Relaxed structures: P-3m1 La2O3(01-11) on P63mc AlN(11-20)

3 cells of La2O3(01-11) on 3 of AlN(11-20), with [1-213] along [1-101]; the film is strained by +1.9% and −4.0% in the plane and +2.7% along its normal. The learned potential PET-MAD placed the film on the substrate, for up to three pairs of terminations. DFT then relaxed up to 6 Å on each side of the interface, with the rest of the substrate held and the rest of the film rigid, and the same atoms of each slab alone.

The strained slab of P-3m1 La2O3(01-11) alone (42 La and 63 O atoms), relaxed in r2SCAN+rVV10:
105
Lattice="4.9718 5.3721 0 -9.9436 5.3721 0 0 0 33.6" pbc="T T F"
O 3.477 6.157 6.784
O 0.163 7.947 6.784
O -3.152 9.738 6.784
La 0.712 0.902 7.46
La -2.603 2.692 7.46
La -5.917 4.483 7.46
O -0.004 3.647 7.862
La 2.48 4.305 7.946
O -3.319 5.438 7.862
La -0.835 6.096 7.946
O -6.633 7.229 7.862
La -4.149 7.886 7.946
O 1.376 6.223 8.662
O -1.938 8.014 8.662
O -5.253 9.805 8.662
O 0.909 1.343 9.744
O -2.405 3.134 9.744
O -5.72 4.925 9.744
La -0.174 3.303 10.45
La -3.488 5.094 10.45
La -6.803 6.885 10.45
O 2.36 4.081 10.595
O -0.955 5.872 10.595
O -4.269 7.663 10.595
La 1.563 6.623 10.946
La -1.752 8.414 10.946
La -5.067 10.204 10.946
O -1.198 1.384 11.685
O -4.512 3.175 11.685
O -7.827 4.965 11.685
O 0.032 3.739 12.795
O -3.282 5.53 12.795
O -6.597 7.321 12.795
La 2.262 3.887 13.546
La -1.053 5.678 13.546
La -4.367 7.469 13.546
O 1.468 6.443 13.761
O -1.846 8.233 13.761
O -5.161 10.024 13.761
La -0.981 1.835 13.966
La -4.295 3.626 13.966
La -7.61 5.417 13.966
O 1.247 1.98 14.721
O -2.068 3.771 14.721
O -5.382 5.561 14.721
O 2.479 4.337 15.841
O -0.836 6.128 15.841
O -4.15 7.918 15.841
La 1.394 6.276 16.591
La -1.92 8.066 16.591
La -5.235 9.857 16.591
O -1.057 1.668 16.806
O -4.371 3.459 16.806
O -7.686 5.249 16.806
La 1.466 2.433 17.011
La -1.849 4.224 17.011
La -5.163 6.014 17.011
O 0.379 4.368 17.767
O -2.935 6.159 17.767
O -6.25 7.95 17.767
O 1.611 6.725 18.886
O -1.703 8.516 18.886
O -5.018 10.306 18.886
La -1.131 1.501 19.637
La -4.445 3.292 19.637
La -7.76 5.082 19.637
O 1.39 2.266 19.852
O -1.924 4.056 19.852
O -5.239 5.847 19.852
La 0.598 4.822 20.057
La -2.716 6.612 20.057
La -6.031 8.403 20.057
O 2.826 4.966 20.812
O -0.489 6.757 20.812
O -3.803 8.547 20.812
O -0.928 1.926 21.919
O -4.243 3.716 21.919
O -7.557 5.507 21.919
La 1.286 2.063 22.64
La -2.028 3.853 22.64
La -5.343 5.644 22.64
O 0.49 4.611 22.997
O -2.824 6.401 22.997
O -6.139 8.192 22.997
La 3.021 5.386 23.145
La -0.293 7.176 23.145
La -3.608 8.967 23.145
O -3.029 1.98 23.838
O -6.343 3.771 23.838
O -9.658 5.561 23.838
O 1.466 2.45 24.91
O -1.849 4.24 24.91
O -5.164 6.031 24.91
La 0.36 4.365 25.619
La -2.955 6.156 25.619
La -6.269 7.947 25.619
O 2.846 5.037 25.707
O -0.468 6.828 25.707
O -3.783 8.619 25.707
La 0.471 0.605 26.126
La -2.844 2.396 26.126
La -6.158 4.186 26.126
O -0.629 2.528 26.776
O -3.943 4.318 26.776
O -7.258 6.109 26.776
